Relaxed structures from a DFT study of the aqueous cleavage of the Ti-O bond of Ti(OH)3-OSi(OH)3 (a cluster model of a silicate of Ti) by water; 3 further explicit waters, hydrolysis

They can include metastable forms and fragments. Learned potentials proposed many of the starting structures.

The reactants' complex (14 H, 11 O, 1 Si and 1 Ti atoms, singlet), relaxed in B3LYP-D4 in a continuum of water:
27
pbc="F F F"
O -2.054 1.177 -1.718
Si -0.458 0.818 -1.695
O 0.135 0.924 -3.214
O 0.375 1.886 -0.751
O -0.198 -0.691 -1.167
Ti -0.072 -1.816 0.295
O 0.522 -0.942 1.85
O -1.821 -1.849 0.782
O 0.159 -3.627 0.078
O -0.577 1.547 1.783
O 2.126 -1.763 -0.272
O 2.921 0.803 -0.359
O -2.973 0.66 0.814
H -2.535 1.043 -0.865
H 0.077 1.768 -3.685
H 0.078 1.93 0.194
H 1.482 -0.867 1.97
H -2.363 -1.025 0.828
H 0.979 -4.014 -0.266
H -0.145 0.669 1.947
H -0.376 2.103 2.55
H 2.733 -2.25 0.305
H 2.482 -0.832 -0.325
H 3.492 1.033 -1.108
H 2.077 1.285 -0.52
H -3.812 0.932 1.216
H -2.254 1.098 1.331

The products' complex (14 H, 11 O, 1 Si and 1 Ti atoms, singlet), relaxed in B3LYP-D4 in a continuum of water:
27
pbc="F F F"
O 2.159 1.73 -0.676
Si 1.287 2.153 0.639
O 1.589 1.227 1.952
O 1.78 3.683 0.942
O -0.311 2.084 0.267
Ti -0.194 -0.844 -2.234
O -1.023 0.723 -1.951
O 0.19 -1.12 -3.993
O 1.37 -0.867 -1.298
O -1.964 0.778 1.855
O -1.31 -2.153 -1.549
O -1.465 -1.828 1.162
O 1.199 -1.394 1.362
H 1.972 0.83 -1.03
H 1.457 0.251 1.846
H 1.348 4.182 1.65
H -0.78 1.308 -1.183
H -0.224 -0.645 -4.732
H 1.383 -1.162 -0.348
H -1.865 -0.174 1.606
H -2.888 0.998 1.662
H -0.94 1.629 0.904
H -1.268 -3.071 -1.863
H -1.943 -2.545 1.605
H -1.508 -2.021 0.192
H 0.244 -1.653 1.417
H 1.703 -2.1 1.794
